Relaxed structures from a DFT study of interstitial F at the (211) twin boundary in θ-CuAl2

They can include metastable forms and reference structures, such as a clean host or a free molecule. Learned potentials proposed many of the starting structures, and made any amorphous part.

A bicrystal and its third vector (Al96Cu48F), relaxed in r2SCAN:
145
Lattice="6.8402 -4.8015 0.0023 1.689 9.603 -0.0084 -0.0068 -0.0233 28.2023" pbc="T T T"
Cu 1.469 2.072 0.715
Cu 2.313 6.871 0.716
Al 4.465 -0.749 1.028
Al 5.31 4.05 1.02
Al 5.979 -3.625 1.319
Al 6.821 1.178 1.31
Al 1.544 -0.375 1.5
Al 2.386 4.427 1.495
Al 3.809 1.878 1.706
Al 4.653 6.68 1.705
Cu 6.793 -1.259 1.832
Cu 7.639 3.542 1.827
Cu 5.33 0.288 3.061
Cu 6.174 5.09 3.06
Al 1.463 2.043 3.264
Al 2.305 6.843 3.265
Al 5.314 -2.195 3.719
Al 3.004 -0.582 3.691
Al 6.156 2.607 3.711
Al 3.849 4.217 3.681
Al 7.634 -0.102 4.025
Al 8.481 4.7 4.015
Cu 3.806 1.746 4.245
Cu 4.651 6.549 4.245
Cu 2.288 3.198 5.411
Cu 3.133 7.998 5.41
Al 5.299 0.209 5.615
Al 6.141 5.008 5.611
Al 7.638 2.351 5.946
Al 6.793 -2.45 5.956
Al 2.304 0.733 6.059
Al 3.154 5.533 6.064
Al 3.798 -1.908 6.368
Al 4.639 2.891 6.359
Cu 7.639 -0.123 6.581
Cu 8.48 4.675 6.57
Cu 5.281 -3.458 7.741
Cu 6.132 1.343 7.738
Al 2.277 3.122 7.966
Al 3.119 7.925 7.966
Al 3.779 0.481 8.298
Al 4.618 5.286 8.315
Al 6.119 -1.13 8.365
Al 6.961 3.67 8.359
Al 0.778 0.996 8.713
Al 1.627 5.789 8.726
Cu 3.768 -1.984 8.919
Cu 4.617 2.815 8.903
Cu 2.27 -0.544 10.128
Cu 3.114 4.258 10.122
Al 5.246 -3.503 10.265
Al 6.131 1.312 10.279
Al 0.779 3.39 10.566
Al 1.62 8.173 10.56
Al 3.146 1.796 10.73
Al 4.004 6.584 10.791
Al 4.655 -0.799 11.005
Al 5.418 3.965 11.045
Cu 0.751 0.912 11.27
Cu 1.636 5.726 11.303
Cu 6.048 -2.336 12.336
Cu 6.926 2.453 12.368
Al 2.457 -0.362 12.608
Al 3.075 4.081 12.707
Al 7.533 4.817 12.763
Al 6.887 -0.108 12.948
Al 4.668 1.694 13.03
Al 5.468 6.542 13.086
Al 1.429 1.993 13.39
Al 2.15 6.521 13.542
Cu 4.588 -0.719 13.68
Cu 5.384 4.043 13.651
F 2.994 8.23 13.702
Cu 6.215 -2.093 14.82
Cu 7.012 2.685 14.849
Al 3.221 0.772 15.158
Al 4.065 5.494 15.161
Al 1.7 3.589 15.455
Al 6.963 5.17 15.524
Al 6.132 0.34 15.596
Al 2.341 8.39 15.7
Al 3.885 -1.895 15.836
Al 4.71 2.895 15.838
Cu 0.878 1.225 15.945
Cu 1.722 6.018 15.987
Cu 2.356 -0.326 17.187
Cu 3.198 4.471 17.212
Al 6.214 -2.085 17.392
Al 7.034 2.721 17.42
Al 4.684 0.539 17.81
Al 2.361 2.152 17.845
Al 5.548 5.34 17.782
Al 3.237 6.935 17.88
Al 0.036 0.075 18.171
Al 0.883 4.85 18.156
Cu 3.881 -1.789 18.383
Cu 4.714 3.012 18.389
Cu 5.39 -3.24 19.561
Cu 6.238 1.558 19.55
Al 2.384 -0.254 19.752
Al 3.231 4.547 19.763
Al 0.89 2.405 20.086
Al 1.738 7.203 20.093
Al 5.377 -0.777 20.2
Al 6.217 4.03 20.193
Al 3.884 1.861 20.502
Al 4.735 6.667 20.503
Cu 0.046 0.078 20.715
Cu 0.889 4.877 20.714
Cu 2.396 3.41 21.884
Cu 3.246 8.215 21.883
Al 5.404 -3.17 22.118
Al 6.247 1.629 22.107
Al 4.747 4.272 22.444
Al 3.907 -0.53 22.45
Al 1.567 1.085 22.498
Al 2.414 5.885 22.495
Al 6.893 -1.039 22.861
Al 7.74 3.761 22.853
Cu 3.909 1.936 23.05
Cu 4.754 6.741 23.054
Cu 5.402 0.498 24.261
Cu 6.245 5.298 24.26
Al 2.411 3.459 24.417
Al 3.257 8.26 24.419
Al 6.896 -3.43 24.711
Al 7.743 1.372 24.699
Al 4.526 -1.828 24.913
Al 5.371 2.972 24.904
Al 3.075 0.769 25.185
Al 3.918 5.571 25.186
Cu 6.907 -0.948 25.415
Cu 7.751 3.852 25.407
Cu 1.589 2.303 26.469
Cu 2.432 7.104 26.47
Al 5.43 0.632 26.848
Al 6.275 5.432 26.849
Al 0.713 0.045 27.124
Al 1.557 4.845 27.124
Al 2.982 -1.762 27.186
Al 3.827 3.039 27.177
Al 6.178 -2.017 27.491
Al 7.024 2.786 27.485
Cu 3.087 0.666 27.748
Cu 3.931 5.467 27.749
